Relaxed point defects in CaMg3O4 (Cmmm)

Each is one defect in a periodic cell, named by the atoms that it adds and removes. Nearby atoms may have rearranged, and its site needn't be the most stable one. Unless it was free, the lattice is the bulk crystal's, which may come from another functional.

One O vacancy (Ca12Mg36O47), relaxed in r2SCAN:
95
Lattice="6.1945 -8.7469 0 6.1945 8.7469 0 -18.5835 0 9.2662" pbc="T T T"
Ca 6.194 -8.741 0
Ca 3.102 -4.379 0
Mg 6.194 -4.371 0
O 6.194 -2.269 0
O 3.1 -2.112 0
O 9.289 -2.112 0
Mg 3.102 -0.001 0
Ca 6.194 -0.004 0
Mg 9.287 -0.001 0
O 3.138 2.105 0
O 9.251 2.105 0
O 6.194 2.264 0
Ca 3.093 4.368 0
Mg 6.194 4.378 0
O 6.194 6.49 0
O 1.437 -4.368 1.543
Mg 1.549 -2.187 1.543
Mg 4.645 -2.185 1.546
O -1.666 -0.006 1.545
O 1.666 -0.006 1.545
O 4.538 -0.006 1.547
O 7.851 -0.006 1.547
Mg 4.658 2.188 1.538
Mg 7.731 2.188 1.538
O 4.758 4.379 1.543
Mg 1.549 6.562 1.546
Mg 4.645 6.56 1.543
O 4.756 -4.373 1.552
Mg -1.59 2.182 1.585
Mg 1.59 2.182 1.585
O 1.439 4.374 1.552
O 0 -6.481 3.074
Ca -3.094 -4.367 3.091
Mg 0 -4.368 3.085
Ca 3.094 -4.367 3.091
O 0 -2.261 3.089
O -3.098 -2.109 3.091
O 3.098 -2.109 3.091
Ca -6.194 -0.002 3.091
Mg -3.101 -0.006 3.092
Ca 0 0.006 3.085
Mg 3.101 -0.006 3.092
O -3.102 2.11 3.091
O 3.102 2.11 3.091
O 0 2.266 3.132
Mg 0 4.371 3.094
O 0 6.482 3.09
Mg -4.649 -6.558 4.647
Mg -1.545 -6.558 4.619
O -4.757 -4.37 4.637
O -1.438 -4.37 4.629
Mg -7.741 -2.186 4.635
Mg -4.648 -2.186 4.635
Mg -1.547 -2.186 4.631
Mg 1.547 -2.186 4.631
O -7.855 0 4.633
O -4.534 0 4.633
O -1.661 0 4.633
O 1.661 0 4.633
Mg -4.649 2.188 4.619
Mg -1.545 2.188 4.647
O -4.757 4.377 4.629
O -1.438 4.377 4.637
O -6.194 2.266 6.134
O -6.194 -6.481 6.192
Ca -9.289 -4.367 6.175
Mg -6.194 -4.368 6.181
Ca -3.1 -4.367 6.175
O -6.194 -2.261 6.177
O -9.292 -2.109 6.175
O -3.097 -2.109 6.175
Mg -9.296 -0.006 6.174
Ca -6.194 0.006 6.181
Mg -3.093 -0.006 6.174
Ca 0 -0.002 6.176
O -9.296 2.11 6.175
O -3.093 2.11 6.175
Mg -6.194 4.371 6.172
O -6.194 6.482 6.176
O -10.95 -4.373 7.715
O -7.631 -4.368 7.723
Mg -10.84 -2.185 7.72
Mg -7.744 -2.187 7.723
O -14.046 -0.006 7.72
O -10.732 -0.006 7.72
O -7.86 -0.006 7.721
O -4.529 -0.006 7.721
Mg -13.925 2.188 7.728
Mg -10.853 2.188 7.728
Mg -7.785 2.182 7.681
Mg -4.604 2.182 7.681
O -10.952 4.379 7.723
O -7.633 4.374 7.715
Mg -10.84 6.56 7.723
Mg -7.744 6.562 7.72
